Relaxed structures: R32 Ni3Se2(10-11) on R-3m CuAlO2(01-12)

2 cells of Ni3Se2(10-11) on 2 of CuAlO2(01-12), with [10-1-2] along [2-1-10]; the film is strained by −1.3% and −3.8% in the plane and +2.6% along its normal. The learned potential PET-MAD placed the film on the substrate, for up to three pairs of terminations. DFT then relaxed up to 6 Å on each side of the interface, with the rest of the substrate held and the rest of the film rigid, and the same atoms of each slab alone.

The interface (16 Al, 16 Cu, 18 Ni, 32 O and 12 Se atoms), relaxed in r2SCAN+rVV10:
94
Lattice="5.6686 0 0 0 5.8806 0 0 0 44.8" pbc="T T F"
O 1.416 2.818 7.143
O 4.25 2.818 7.143
Cu 1.417 1.032 7.631
Cu 4.252 1.032 7.631
Al 2.834 3.791 7.707
Al 5.668 3.791 7.707
O 1.416 5.087 8.052
O 4.251 5.087 8.052
O 2.833 3.541 9.54
O 5.668 3.541 9.54
Cu 0.001 1.752 10.012
Cu 2.835 1.752 10.012
Al 1.416 4.711 9.982
Al 4.25 4.711 9.982
O 0 5.853 10.49
O 2.834 5.853 10.49
O 1.417 4.255 11.838
O 4.251 4.255 11.838
Cu 1.417 2.466 12.348
Cu 4.252 2.466 12.348
Al 0 5.406 12.348
Al 2.834 5.406 12.348
O 1.417 0.677 12.866
O 4.252 0.677 12.866
O 0 4.937 14.187
O 2.834 4.937 14.187
Al 1.417 0.208 14.705
Al 4.252 0.208 14.705
Cu 0 3.148 14.705
Cu 2.834 3.148 14.705
O 0 1.36 15.223
O 2.834 1.36 15.223
O 1.417 5.62 16.545
O 4.252 5.62 16.545
Al 0 0.891 17.063
Al 2.834 0.891 17.063
Cu 1.417 3.832 17.063
Cu 4.252 3.832 17.063
O 1.417 2.043 17.581
O 4.252 2.043 17.581
O 0 0.422 18.902
O 2.834 0.422 18.902
Al 1.417 1.574 19.42
Al 4.252 1.574 19.42
Cu 0 4.515 19.42
Cu 2.834 4.515 19.42
O 0.004 2.728 19.933
O 2.833 2.725 19.93
O 1.418 1.123 21.279
O 4.255 1.128 21.277
Cu 4.246 5.227 21.742
Al 0.009 2.279 21.777
Al 2.833 2.266 21.78
Cu 1.428 5.224 21.773
O 4.242 3.441 22.215
O 1.437 3.436 22.253
O 2.845 1.879 23.692
O 5.664 1.894 23.678
Al 4.271 3.153 24.026
Al 1.414 3.128 24.103
Cu 0.027 0.105 24.173
Cu 2.835 0.063 24.177
O 5.666 4.195 24.484
O 2.868 4.124 24.678
Se 4.008 0.046 26.748
Se 1.037 2.745 26.772
Ni 3.116 3.777 26.794
Ni 0.517 0.561 26.903
Ni 5.359 4.33 27.84
Ni 2.594 1.432 27.884
Ni 1.788 3.563 28.943
Ni 4.67 0.644 28.977
Se 3.987 2.908 28.972
Se 1.204 5.781 29.02
Se 0.993 2.869 31.043
Se 3.842 5.821 31.046
Ni 0.372 0.64 31.103
Ni 3.188 3.587 31.098
Ni 2.474 1.427 32.162
Ni 5.308 4.368 32.162
Ni 4.593 0.647 33.229
Ni 1.759 3.587 33.229
Se 3.961 2.876 33.277
Se 1.127 5.816 33.277
Se 0.943 2.891 35.323
Se 3.777 5.831 35.323
Ni 0.373 0.624 35.36
Ni 3.208 3.565 35.36
Ni 2.411 1.467 36.48
Ni 5.245 4.408 36.48
Ni 4.586 0.81 37.342
Ni 1.752 3.751 37.342
Se 1.018 0.002 37.688
Se 3.853 2.943 37.688

The strained slab of R32 Ni3Se2(10-11) alone (18 Ni and 12 Se atoms), relaxed in r2SCAN+rVV10:
30
Lattice="5.6686 0 0 0 5.8806 0 0 0 25.6" pbc="T T F"
Se 3.993 0.011 7.298
Se 1.159 2.951 7.298
Ni 0.428 0.81 7.609
Ni 3.262 3.75 7.609
Ni 2.596 1.473 8.487
Ni 5.43 4.413 8.487
Ni 4.656 0.653 9.595
Se 4.065 2.905 9.642
Ni 1.822 3.594 9.595
Se 1.231 5.845 9.642
Ni 0.403 0.656 11.738
Se 1.04 2.89 11.683
Ni 3.237 3.597 11.738
Se 3.875 5.83 11.683
Ni 2.519 1.442 12.803
Ni 5.353 4.383 12.803
Ni 4.638 0.662 13.87
Se 4.006 2.89 13.918
Ni 1.804 3.603 13.87
Se 1.172 5.831 13.918
Ni 0.418 0.639 16.001
Se 0.988 2.906 15.964
Ni 3.253 3.58 16.001
Se 3.822 5.846 15.964
Ni 2.455 1.482 17.121
Ni 5.29 4.423 17.121
Ni 4.631 0.826 17.983
Ni 1.797 3.766 17.983
Se 1.063 0.017 18.329
Se 3.898 2.958 18.329
